Relaxed structures from a DFT study of Y in place of Al at the 180° domain wall on (21-30) in wurtzite AlN

They can include metastable forms and reference structures, such as a clean host or a free molecule. Learned potentials proposed many of the starting structures, and made any amorphous part.

The defect with the wall at one place (Al107N108Y), relaxed in r2SCAN+rVV10:
216
Lattice="10.0516 0 0 0 8.0474 0 -0.0002 2.8696 26.946" pbc="T T T"
N 2.688 0.236 0.382
Al 4.589 0.247 0.387
N 7.711 0.24 0.389
Al 9.611 0.248 0.401
N 0.176 1.938 0.718
Al 2.077 1.926 0.716
N 5.197 1.939 0.713
Al 7.099 1.93 0.718
N 2.682 5.419 1.383
Al 4.591 5.42 1.39
N 7.707 5.421 1.387
Al 9.615 5.421 1.397
N 0.188 7.13 1.69
Al 2.062 7.126 1.675
N 5.212 7.131 1.683
Al 7.086 7.127 1.677
N 2.697 2.539 2.348
Al 4.576 2.536 2.342
N 7.722 2.541 2.349
Al 9.602 2.538 2.345
N 0.185 4.252 2.68
Al 2.065 4.258 2.671
N 5.21 4.252 2.677
Al 7.09 4.259 2.673
N 2.691 7.71 3.336
Al 4.579 7.711 3.341
N 7.716 7.711 3.338
Al 9.605 7.712 3.345
N 0.178 1.386 3.671
Al 2.068 1.384 3.671
N 5.204 1.386 3.67
Al 7.094 1.385 3.672
N 2.692 4.832 4.331
Al 4.58 4.83 4.334
N 7.717 4.832 4.333
Al 9.606 4.83 4.335
N 0.179 6.554 4.658
Al 2.07 6.556 4.658
N 5.204 6.554 4.658
Al 7.094 6.556 4.658
N 2.691 1.96 5.329
Al 4.582 1.958 5.329
N 7.717 1.96 5.329
Al 9.608 1.958 5.329
N 0.179 3.682 5.654
Al 2.067 3.683 5.652
N 5.205 3.682 5.655
Al 7.093 3.684 5.653
N 2.691 7.129 6.316
Al 4.581 7.13 6.315
N 7.716 7.129 6.316
Al 9.606 7.131 6.312
N 0.177 0.803 6.649
Al 2.066 0.802 6.646
Al 7.092 0.803 6.646
N 5.203 0.804 6.651
N 2.698 4.262 7.309
Al 4.578 4.255 7.315
N 7.723 4.263 7.31
Al 9.604 4.256 7.313
N 0.184 5.975 7.631
Al 2.064 5.977 7.643
N 5.209 5.975 7.638
Al 7.088 5.978 7.641
N 2.701 1.381 8.305
Al 4.575 1.387 8.314
N 7.726 1.383 8.306
Al 9.601 1.387 8.31
N 0.173 3.092 8.595
Al 2.08 3.092 8.594
N 5.194 3.094 8.604
Al 7.103 3.094 8.596
N 2.687 6.574 9.272
Al 4.589 6.586 9.269
N 7.709 6.579 9.268
Al 9.61 6.589 9.256
N 0.177 8.274 9.599
Al 2.077 8.264 9.601
N 5.198 8.276 9.607
Al 7.099 8.268 9.601
Al 0.27 3.693 10.341
N 2.172 3.683 10.347
N 7.196 3.686 10.347
Al 5.296 3.694 10.353
N 9.712 5.384 10.649
Al 2.787 5.373 10.677
N 4.686 5.385 10.676
Al 7.81 5.377 10.672
Al 0.266 8.866 11.35
N 2.176 8.865 11.352
Al 5.294 8.868 11.36
N 7.201 8.868 11.35
Al 2.796 2.526 11.641
Al 7.821 2.527 11.639
N 9.694 2.529 11.632
N 4.672 2.532 11.652
Al 0.288 5.987 12.265
N 2.166 5.987 12.308
Al 5.307 5.984 12.304
N 7.185 5.987 12.301
Al 2.796 7.705 12.641
N 4.675 7.699 12.648
Al 7.817 7.703 12.635
N 9.7 7.689 12.629
Al 0.275 3.107 13.288
N 2.166 3.108 13.305
Al 5.305 3.112 13.313
N 7.196 3.112 13.306
Al 2.788 4.831 13.636
N 4.675 4.835 13.634
Al 7.82 4.837 13.625
N 9.709 4.841 13.57
Al 0.283 8.257 14.284
N 2.169 8.272 14.307
Al 5.303 8.276 14.307
N 7.193 8.274 14.297
Al 7.817 1.95 14.624
N 9.708 1.918 14.582
Al 2.787 1.954 14.629
N 4.676 1.953 14.631
Al 0.272 5.41 15.219
N 2.171 5.401 15.307
Al 5.31 5.422 15.281
N 7.181 5.43 15.27
Al 2.784 7.131 15.643
N 4.673 7.135 15.639
Al 7.819 7.136 15.631
N 9.718 7.132 15.641
Al 0.274 2.518 16.22
N 2.173 2.544 16.294
Al 5.309 2.513 16.291
N 7.18 2.505 16.286
N 9.605 4.191 16.372
Al 7.764 4.243 16.573
Al 2.878 4.251 16.607
N 4.756 4.254 16.611
N 2.17 7.704 17.312
Al 5.312 7.723 17.288
N 7.188 7.724 17.278
Al 0.272 7.778 17.296
Al 2.779 9.442 17.636
N 4.668 9.438 17.634
Al 7.825 9.441 17.629
N 9.722 9.508 17.624
Y 0.266 4.82 18.288
N 2.452 4.829 18.298
Al 5.322 4.83 18.299
N 7.265 4.826 18.297
Al 2.876 6.582 18.639
N 4.756 6.581 18.639
Al 7.769 6.61 18.647
N 9.616 6.805 18.683
N 2.168 10.011 19.307
Al 5.312 9.977 19.3
N 7.187 9.964 19.298
Al 0.265 9.955 19.351
Al 7.767 3.643 19.68
Al 2.877 3.663 19.653
N 4.757 3.665 19.651
N 9.608 3.526 19.835
N 2.174 7.121 20.29
Al 5.311 7.134 20.322
N 7.183 7.13 20.332
Al 0.276 7.159 20.341
Al 2.785 8.853 20.64
N 4.672 8.853 20.641
Al 7.825 8.848 20.651
N 9.711 8.846 20.704
N 2.173 4.243 21.29
Al 5.311 4.254 21.321
N 7.182 4.256 21.332
Al 0.273 4.215 21.372
Al 2.786 5.973 21.628
N 4.673 5.975 21.633
Al 7.821 5.973 21.639
N 9.718 5.96 21.637
Al 0.278 9.431 22.342
N 2.17 9.425 22.305
Al 5.301 9.428 22.302
N 7.193 9.43 22.306
Al 2.792 3.102 22.633
N 4.677 3.103 22.636
Al 7.823 3.103 22.645
N 9.708 3.095 22.704
Al 0.278 6.547 23.302
N 2.168 6.546 23.29
Al 5.305 6.55 23.291
N 7.197 6.548 23.298
Al 2.796 8.268 23.623
N 4.684 8.272 23.627
Al 7.818 8.271 23.627
N 9.707 8.264 23.647
Al 0.287 3.678 24.336
N 2.167 3.683 24.292
Al 5.306 3.676 24.297
N 7.186 3.682 24.3
Al 2.798 5.399 24.624
N 4.677 5.397 24.618
Al 7.821 5.398 24.629
N 9.702 5.397 24.631
N 2.161 8.848 25.283
Al 0.285 8.853 25.305
Al 5.312 8.855 25.292
N 7.186 8.851 25.288
Al 2.785 10.559 25.578
N 4.691 10.562 25.585
Al 7.809 10.562 25.585
N 9.719 10.557 25.608
Al 0.272 6.01 26.26
N 2.174 5.996 26.254
Al 5.297 6.008 26.25
N 7.198 5.998 26.257
Al 2.785 7.686 26.581
N 4.685 7.697 26.584
Al 7.81 7.688 26.584
N 9.711 7.696 26.595

The defect with the wall at one place (Al107N108Y), relaxed in r2SCAN+rVV10:
216
Lattice="10.0516 0 0 0 8.0474 0 -0.0002 2.8696 26.946" pbc="T T T"
N 2.695 0.239 0.36
Al 4.595 0.248 0.366
N 7.719 0.237 0.36
Al 9.621 0.246 0.353
N 0.179 1.938 0.662
Al 2.082 1.93 0.685
N 5.205 1.939 0.689
Al 7.104 1.926 0.69
N 2.69 5.421 1.363
Al 4.598 5.421 1.372
N 7.715 5.418 1.365
Al 9.625 5.42 1.363
N 0.197 7.13 1.644
Al 2.071 7.128 1.651
N 5.22 7.133 1.665
Al 7.095 7.126 1.653
N 2.707 2.541 2.314
Al 4.585 2.537 2.317
N 7.725 2.541 2.321
Al 9.603 2.54 2.278
N 0.192 4.243 2.642
Al 2.074 4.256 2.648
N 5.216 4.252 2.661
Al 7.095 4.258 2.654
N 2.696 7.712 3.319
Al 4.586 7.713 3.326
N 7.725 7.709 3.318
Al 9.616 7.708 3.301
N 0.182 1.394 3.583
Al 2.071 1.39 3.638
N 5.216 1.388 3.647
Al 7.104 1.385 3.649
N 2.698 4.828 4.31
Al 4.588 4.829 4.32
N 7.722 4.825 4.32
Al 9.608 4.81 4.297
N 0.183 6.519 4.595
Al 2.074 6.551 4.636
N 5.215 6.554 4.643
Al 7.104 6.555 4.642
Al 9.619 1.963 5.232
N 2.71 1.983 5.283
Al 4.581 1.975 5.294
N 7.72 1.954 5.32
Al 2.072 3.69 5.644
N 0.173 3.685 5.654
N 5.219 3.688 5.652
Al 7.107 3.684 5.656
Al 9.617 7.119 6.232
N 2.711 7.106 6.299
Al 4.582 7.114 6.304
N 7.718 7.145 6.307
N 0.286 0.744 6.385
Al 2.127 0.797 6.585
N 5.135 0.807 6.624
Al 7.013 0.805 6.62
N 2.703 4.277 7.291
Al 4.578 4.277 7.301
N 7.722 4.257 7.325
Al 9.619 4.332 7.309
Al 2.066 5.994 7.642
N 5.224 5.991 7.647
Al 7.112 5.995 7.649
N 0.169 6.061 7.637
N 2.626 1.38 8.31
Al 4.568 1.383 8.312
N 7.439 1.382 8.311
Y 9.625 1.373 8.301
N 5.135 3.134 8.652
Al 7.015 3.135 8.651
Al 2.122 3.164 8.66
N 0.275 3.358 8.696
N 2.704 6.518 9.311
Al 4.579 6.53 9.313
N 7.723 6.564 9.32
Al 9.625 6.509 9.364
Al 2.124 8.244 9.692
N 5.134 8.266 9.663
Al 7.014 8.264 9.666
N 0.282 8.128 9.847
N 2.708 3.683 10.345
Al 4.58 3.687 10.335
N 7.717 3.674 10.302
Al 9.615 3.712 10.354
N 0.18 5.399 10.716
Al 2.066 5.402 10.664
N 5.219 5.407 10.654
Al 7.106 5.406 10.653
N 7.718 8.844 11.303
N 2.709 8.857 11.345
Al 4.58 8.854 11.334
Al 9.618 8.816 11.384
N 0.173 2.514 11.649
N 5.218 2.529 11.646
Al 7.105 2.526 11.641
Al 2.07 2.526 11.652
N 2.698 5.984 12.319
Al 4.59 5.982 12.314
N 7.721 5.978 12.318
Al 9.613 5.984 12.354
N 5.214 7.704 12.649
Al 7.099 7.703 12.645
N 0.183 7.696 12.716
Al 2.068 7.704 12.658
N 2.693 3.102 13.311
Al 4.586 3.103 13.304
N 7.723 3.099 13.303
Al 9.613 3.1 13.314
Al 2.073 4.825 13.64
N 5.206 4.825 13.639
Al 7.095 4.821 13.636
N 0.184 4.817 13.66
N 2.705 8.283 14.312
Al 4.584 8.277 14.31
N 7.724 8.284 14.305
Al 9.604 8.279 14.349
N 0.189 1.951 14.644
Al 2.07 1.952 14.642
N 5.213 1.95 14.63
Al 7.093 1.953 14.636
N 2.705 5.405 15.301
Al 4.579 5.409 15.304
N 7.73 5.402 15.296
Al 9.606 5.406 15.318
N 0.172 7.11 15.621
Al 2.082 7.115 15.598
N 5.2 7.115 15.597
Al 7.106 7.113 15.591
N 7.717 2.549 16.266
N 2.692 2.552 16.27
Al 4.594 2.561 16.263
Al 9.619 2.563 16.272
N 0.179 4.249 16.608
Al 2.08 4.241 16.597
Al 7.105 4.24 16.594
N 5.205 4.251 16.597
N 2.18 7.711 17.348
Al 5.302 7.718 17.346
N 7.203 7.707 17.341
Al 0.28 7.718 17.36
Al 2.792 9.4 17.677
N 4.694 9.409 17.672
Al 7.813 9.397 17.675
N 9.715 9.409 17.677
N 2.184 4.844 18.345
Al 5.3 4.843 18.349
N 7.208 4.841 18.342
Al 0.276 4.844 18.355
Al 7.828 6.549 18.633
Al 2.805 6.55 18.636
N 4.679 6.554 18.641
N 9.703 6.553 18.648
Al 0.288 10.008 19.304
N 2.169 10.011 19.308
Al 5.314 10.007 19.301
N 7.194 10.009 19.307
Al 2.801 3.682 19.631
N 4.681 3.675 19.636
Al 7.825 3.681 19.63
N 9.706 3.675 19.639
Al 0.286 7.135 20.303
N 2.175 7.134 20.297
Al 5.312 7.134 20.3
N 7.2 7.133 20.295
Al 2.797 8.855 20.631
N 4.687 8.856 20.629
Al 7.823 8.854 20.63
N 9.713 8.856 20.63
Al 0.285 4.253 21.294
N 2.174 4.255 21.291
Al 5.311 4.253 21.293
N 7.199 4.255 21.29
Al 2.796 5.979 21.617
N 4.687 5.977 21.617
Al 7.821 5.979 21.616
N 9.712 5.977 21.617
Al 0.283 9.429 22.288
N 2.174 9.431 22.288
Al 5.309 9.428 22.288
N 7.2 9.43 22.288
Al 2.798 3.107 22.612
N 4.686 3.105 22.614
Al 7.824 3.106 22.611
N 9.712 3.105 22.612
Al 0.285 6.554 23.271
N 2.175 6.552 23.274
Al 5.31 6.553 23.274
N 7.2 6.552 23.275
Al 2.799 8.273 23.605
N 4.688 8.274 23.61
Al 7.825 8.273 23.605
N 9.714 8.273 23.608
Al 0.287 3.679 24.271
N 2.168 3.685 24.269
Al 5.313 3.679 24.274
N 7.193 3.685 24.267
Al 2.803 5.401 24.6
N 4.682 5.397 24.597
Al 7.827 5.4 24.601
N 9.707 5.397 24.589
Al 0.29 8.857 25.269
N 2.165 8.854 25.264
Al 5.316 8.857 25.273
N 7.19 8.851 25.264
Al 2.788 10.564 25.555
N 4.697 10.564 25.562
Al 7.811 10.562 25.553
N 9.718 10.562 25.554
Al 0.281 6.012 26.214
N 2.182 6.002 26.227
Al 5.302 6.009 26.228
N 7.204 5.997 26.231
Al 2.792 7.691 26.56
N 4.693 7.699 26.566
Al 7.814 7.687 26.56
N 9.714 7.697 26.558

The defect with the wall at one place (Al107N108Y), relaxed in r2SCAN+rVV10:
216
Lattice="10.0516 0 0 0 8.0474 0 -0.0002 2.8696 26.946" pbc="T T T"
N 2.692 0.239 0.37
Al 4.592 0.248 0.374
N 7.717 0.239 0.371
Al 9.617 0.248 0.374
N 0.178 1.938 0.7
Al 2.079 1.928 0.704
N 5.203 1.938 0.701
Al 7.104 1.928 0.705
N 2.688 5.42 1.371
Al 4.595 5.42 1.377
N 7.712 5.42 1.371
Al 9.62 5.421 1.375
N 0.192 7.131 1.667
Al 2.067 7.126 1.661
N 5.217 7.131 1.669
Al 7.092 7.127 1.661
N 2.701 2.539 2.335
Al 4.581 2.536 2.33
N 7.727 2.539 2.336
Al 9.607 2.536 2.327
N 0.19 4.252 2.656
Al 2.07 4.258 2.656
N 5.215 4.251 2.663
Al 7.095 4.258 2.657
N 2.696 7.709 3.323
Al 4.584 7.71 3.329
N 7.721 7.709 3.324
Al 9.61 7.71 3.325
N 0.184 1.383 3.651
Al 2.073 1.383 3.658
N 5.209 1.384 3.657
Al 7.099 1.383 3.659
N 2.698 4.832 4.316
Al 4.585 4.83 4.32
N 7.722 4.832 4.316
Al 9.61 4.832 4.309
N 0.184 6.553 4.641
Al 2.075 6.555 4.645
N 5.209 6.553 4.648
Al 7.1 6.556 4.647
N 2.697 1.957 5.316
Al 4.589 1.955 5.317
N 7.723 1.958 5.317
Al 9.614 1.954 5.309
N 0.186 3.68 5.617
Al 2.073 3.682 5.635
N 5.211 3.68 5.638
Al 7.098 3.682 5.635
N 2.697 7.127 6.306
Al 4.588 7.128 6.307
N 7.722 7.127 6.307
Al 9.612 7.129 6.299
N 0.18 0.801 6.631
Al 2.069 0.801 6.633
N 5.213 0.801 6.64
Al 7.102 0.803 6.639
N 2.71 4.263 7.29
Al 4.585 4.254 7.296
N 7.727 4.259 7.291
Al 9.609 4.252 7.267
N 0.188 5.962 7.614
Al 2.068 5.973 7.63
N 5.215 5.971 7.633
Al 7.096 5.975 7.634
N 2.712 1.377 8.291
Al 4.583 1.381 8.3
N 7.73 1.384 8.306
Al 9.609 1.387 8.299
N 0.202 3.097 8.527
Al 2.101 3.092 8.577
N 5.19 3.093 8.588
Al 7.101 3.099 8.582
Al 9.62 6.566 9.245
N 2.685 6.561 9.267
Al 4.583 6.573 9.266
N 7.721 6.573 9.263
N 0.206 8.238 9.547
Al 2.096 8.259 9.585
N 5.192 8.265 9.596
Al 7.096 8.258 9.596
Al 0.254 3.703 10.259
N 2.166 3.677 10.347
Al 5.295 3.712 10.332
N 7.172 3.72 10.323
Al 2.768 5.375 10.69
N 4.668 5.389 10.69
Al 7.81 5.388 10.685
N 9.721 5.392 10.689
Al 0.251 8.85 11.273
N 2.172 8.878 11.343
N 9.581 2.459 11.362
Al 5.289 8.847 11.354
N 7.173 8.841 11.351
Al 2.871 2.522 11.618
N 4.735 2.529 11.631
Al 7.76 2.514 11.58
N 2.157 5.987 12.334
Al 5.309 6.002 12.307
N 7.177 6.01 12.304
Al 0.271 6.058 12.317
Al 2.774 7.721 12.654
N 4.653 7.708 12.661
Al 7.819 7.721 12.654
N 9.708 7.78 12.65
Y 0.254 3.098 13.288
N 2.439 3.108 13.316
Al 5.316 3.11 13.322
N 7.261 3.106 13.314
Al 2.869 4.859 13.661
N 4.75 4.859 13.662
Al 7.764 4.888 13.671
N 9.612 5.081 13.704
N 7.181 8.243 14.325
N 2.162 8.287 14.329
Al 5.306 8.254 14.326
Al 0.263 8.235 14.375
Al 2.866 1.943 14.671
N 4.75 1.942 14.67
Al 7.762 1.923 14.698
N 9.608 1.812 14.847
N 2.17 5.4 15.312
Al 5.305 5.411 15.344
Al 0.272 5.436 15.361
N 7.178 5.408 15.354
Al 2.781 7.131 15.662
N 4.667 7.13 15.664
Al 7.821 7.126 15.673
N 9.706 7.124 15.723
N 2.17 2.521 16.313
Al 5.306 2.531 16.342
Al 0.27 2.496 16.389
N 7.178 2.534 16.353
Al 2.783 4.251 16.65
N 9.714 4.24 16.658
N 4.67 4.253 16.655
Al 7.817 4.251 16.66
N 2.166 7.703 17.325
Al 5.299 7.706 17.321
N 7.189 7.708 17.327
Al 0.276 7.71 17.359
Al 2.788 9.426 17.658
N 4.674 9.427 17.659
Al 7.818 9.427 17.669
N 9.705 9.42 17.722
Al 0.275 4.826 18.323
N 2.165 4.827 18.311
Al 5.302 4.829 18.313
N 7.194 4.829 18.319
Al 2.791 6.551 18.648
N 4.681 6.552 18.646
N 9.704 6.545 18.666
Al 7.814 6.553 18.651
N 2.17 10.004 19.318
Al 5.301 10.002 19.316
N 7.189 10.003 19.324
Al 0.281 10.004 19.352
Al 2.792 3.681 19.64
N 4.681 3.68 19.64
Al 7.815 3.679 19.645
N 9.705 3.681 19.652
Al 0.277 7.126 20.318
N 2.168 7.128 20.306
Al 5.304 7.128 20.305
N 7.193 7.129 20.309
Al 2.793 8.851 20.641
N 4.681 8.85 20.64
Al 7.816 8.852 20.645
N 9.706 8.847 20.661
Al 0.278 4.256 21.306
N 2.168 4.256 21.298
Al 5.304 4.254 21.298
N 7.193 4.256 21.302
Al 2.792 5.978 21.631
N 4.681 5.977 21.629
Al 7.817 5.978 21.633
N 9.706 5.976 21.639
Al 0.278 9.426 22.311
N 2.17 9.428 22.299
Al 5.303 9.427 22.298
N 7.194 9.428 22.302
Al 2.794 3.106 22.62
N 4.682 3.105 22.622
Al 7.819 3.105 22.622
N 9.708 3.105 22.627
Al 0.28 6.552 23.292
N 2.17 6.551 23.288
Al 5.305 6.552 23.285
N 7.195 6.551 23.29
Al 2.795 8.272 23.617
N 4.683 8.273 23.621
Al 7.82 8.272 23.619
N 9.709 8.272 23.629
Al 0.283 3.678 24.286
N 2.164 3.684 24.277
Al 5.309 3.678 24.282
N 7.189 3.684 24.279
Al 2.798 5.399 24.614
N 4.678 5.396 24.609
Al 7.823 5.399 24.616
N 9.703 5.395 24.612
Al 0.287 8.857 25.287
N 2.162 8.852 25.276
Al 5.312 8.857 25.282
N 7.186 8.852 25.277
Al 2.785 10.564 25.565
N 4.693 10.564 25.571
Al 7.809 10.563 25.566
N 9.718 10.564 25.573
Al 0.274 6.008 26.241
N 2.176 5.997 26.243
Al 5.3 6.007 26.24
N 7.201 5.997 26.244
Al 2.788 7.688 26.569
N 4.688 7.697 26.573
Al 7.812 7.687 26.569
N 9.713 7.696 26.573

The defect with the wall at one place (Al107N108Y), relaxed in r2SCAN+rVV10:
216
Lattice="10.0516 0 0 0 8.0474 0 -0.0002 2.8696 26.946" pbc="T T T"
N 2.689 0.238 0.37
Al 4.59 0.248 0.373
N 7.714 0.239 0.37
Al 9.615 0.249 0.375
N 0.175 1.938 0.7
Al 2.077 1.928 0.703
N 5.2 1.939 0.7
Al 7.102 1.929 0.703
N 2.684 5.42 1.371
Al 4.592 5.421 1.377
N 7.709 5.421 1.37
Al 9.617 5.421 1.376
N 0.189 7.131 1.668
Al 2.063 7.126 1.661
N 5.214 7.132 1.669
Al 7.089 7.127 1.66
N 2.698 2.54 2.334
Al 4.577 2.537 2.328
N 7.723 2.541 2.333
Al 9.604 2.537 2.326
N 0.186 4.253 2.659
Al 2.067 4.259 2.659
N 5.211 4.253 2.663
Al 7.091 4.26 2.656
N 2.691 7.709 3.325
Al 4.58 7.711 3.328
N 7.717 7.71 3.322
Al 9.606 7.71 3.326
N 0.179 1.384 3.65
Al 2.069 1.383 3.656
N 5.205 1.385 3.653
Al 7.094 1.384 3.655
N 2.692 4.832 4.32
Al 4.58 4.833 4.319
N 7.718 4.835 4.314
Al 9.606 4.833 4.312
N 0.179 6.555 4.646
Al 2.071 6.557 4.649
N 5.204 6.556 4.648
Al 7.096 6.558 4.646
N 2.693 1.958 5.312
Al 4.582 1.957 5.31
N 7.718 1.96 5.31
Al 9.608 1.955 5.306
N 0.182 3.678 5.622
Al 2.07 3.68 5.641
N 5.204 3.681 5.637
Al 7.093 3.683 5.633
N 2.691 7.13 6.312
Al 4.583 7.132 6.309
N 7.718 7.134 6.306
Al 9.609 7.13 6.306
N 0.177 0.808 6.63
Al 2.065 0.808 6.633
N 5.208 0.809 6.634
Al 7.097 0.81 6.633
N 2.691 4.253 7.299
Al 4.576 4.26 7.289
N 7.718 4.258 7.285
Al 9.607 4.253 7.267
N 0.176 5.967 7.623
Al 2.065 5.972 7.63
N 5.204 5.978 7.633
Al 7.094 5.978 7.624
N 2.699 1.387 8.289
Al 4.577 1.384 8.291
N 7.726 1.392 8.296
Al 9.612 1.379 8.298
N 0.188 3.109 8.582
Al 2.069 3.104 8.634
N 5.203 3.103 8.605
Al 7.075 3.11 8.603
N 2.697 6.536 9.297
Al 9.607 6.542 9.287
Al 4.568 6.561 9.293
N 7.73 6.563 9.281
N 0.204 8.23 9.546
Al 2.102 8.256 9.575
N 5.184 8.27 9.584
Al 7.098 8.268 9.578
Al 4.626 3.725 10.245
N 7.648 3.736 10.23
Al 9.551 3.724 10.176
N 2.714 3.687 10.268
N 0.166 5.387 10.614
Al 2.08 5.372 10.605
N 5.186 5.426 10.602
Al 7.083 5.424 10.586
Al 0.269 8.842 11.274
Al 5.301 8.847 11.342
N 7.177 8.83 11.338
N 2.183 8.864 11.337
N 9.602 2.423 11.423
N 4.785 2.523 11.648
Al 7.744 2.496 11.612
Al 2.894 2.48 11.662
N 7.193 6.017 12.334
N 2.175 5.982 12.361
Al 5.301 6.017 12.353
Al 0.259 6.063 12.354
Al 7.832 7.714 12.647
Al 2.782 7.705 12.651
N 4.655 7.718 12.66
N 9.714 7.776 12.651
Y 0.271 3.107 13.292
N 2.449 3.1 13.32
Al 5.332 3.111 13.321
N 7.26 3.111 13.32
Al 2.876 4.853 13.656
N 4.748 4.853 13.665
Al 7.77 4.889 13.666
N 9.608 5.078 13.712
N 7.189 8.247 14.319
N 2.168 8.284 14.326
Al 5.314 8.26 14.327
Al 0.268 8.238 14.375
Al 2.874 1.936 14.679
N 4.755 1.946 14.672
Al 7.771 1.924 14.7
N 9.615 1.812 14.847
N 2.174 5.393 15.311
Al 5.31 5.41 15.348
Al 0.277 5.435 15.366
N 7.181 5.406 15.354
Al 2.784 7.127 15.658
N 4.672 7.13 15.66
Al 7.824 7.126 15.669
N 9.711 7.124 15.722
N 2.174 2.518 16.315
Al 5.312 2.531 16.344
Al 0.273 2.495 16.39
N 7.184 2.534 16.353
Al 2.786 4.248 16.651
N 9.717 4.239 16.66
N 4.673 4.252 16.657
Al 7.821 4.251 16.661
N 2.17 7.7 17.323
Al 5.303 7.705 17.32
N 7.193 7.707 17.324
Al 0.279 7.709 17.359
Al 2.791 9.424 17.659
N 4.677 9.426 17.659
Al 7.821 9.426 17.669
N 9.708 9.418 17.723
Al 0.278 4.825 18.325
N 2.168 4.826 18.312
Al 5.305 4.828 18.314
N 7.197 4.829 18.319
Al 2.793 6.549 18.647
N 4.683 6.552 18.645
Al 7.816 6.553 18.65
N 9.706 6.544 18.665
N 2.172 10.003 19.318
Al 5.303 10.001 19.316
N 7.191 10.002 19.323
Al 0.283 10.003 19.352
Al 2.794 3.68 19.641
N 4.682 3.679 19.64
Al 7.817 3.679 19.645
N 9.707 3.68 19.653
Al 0.278 7.125 20.318
N 2.17 7.127 20.305
Al 5.305 7.127 20.304
N 7.194 7.129 20.308
Al 2.794 8.85 20.641
N 4.682 8.85 20.64
Al 7.817 8.851 20.645
N 9.707 8.846 20.661
Al 0.279 4.256 21.307
N 2.169 4.255 21.298
Al 5.305 4.253 21.298
N 7.194 4.255 21.301
Al 2.793 5.977 21.63
N 4.682 5.976 21.628
Al 7.817 5.978 21.632
N 9.707 5.976 21.639
Al 0.279 9.425 22.311
N 2.17 9.427 22.299
Al 5.304 9.426 22.298
N 7.194 9.428 22.302
Al 2.794 3.105 22.62
N 4.682 3.104 22.621
Al 7.819 3.105 22.622
N 9.708 3.104 22.628
Al 0.279 6.552 23.291
N 2.17 6.551 23.288
Al 5.305 6.552 23.285
N 7.195 6.551 23.288
Al 2.795 8.272 23.617
N 4.683 8.273 23.621
Al 7.819 8.272 23.618
N 9.708 8.272 23.629
Al 0.282 3.678 24.287
N 2.163 3.684 24.277
Al 5.308 3.678 24.282
N 7.189 3.684 24.278
Al 2.797 5.399 24.614
N 4.677 5.396 24.608
Al 7.822 5.399 24.614
N 9.702 5.395 24.612
Al 0.286 8.857 25.287
N 2.16 8.852 25.276
Al 5.311 8.857 25.282
N 7.185 8.852 25.276
Al 2.783 10.563 25.565
N 4.691 10.564 25.571
Al 7.808 10.563 25.565
N 9.717 10.564 25.573
Al 0.273 6.008 26.241
N 2.175 5.997 26.242
Al 5.298 6.008 26.238
N 7.199 5.998 26.242
Al 2.785 7.687 26.57
N 4.686 7.697 26.573
Al 7.81 7.688 26.569
N 9.711 7.696 26.574
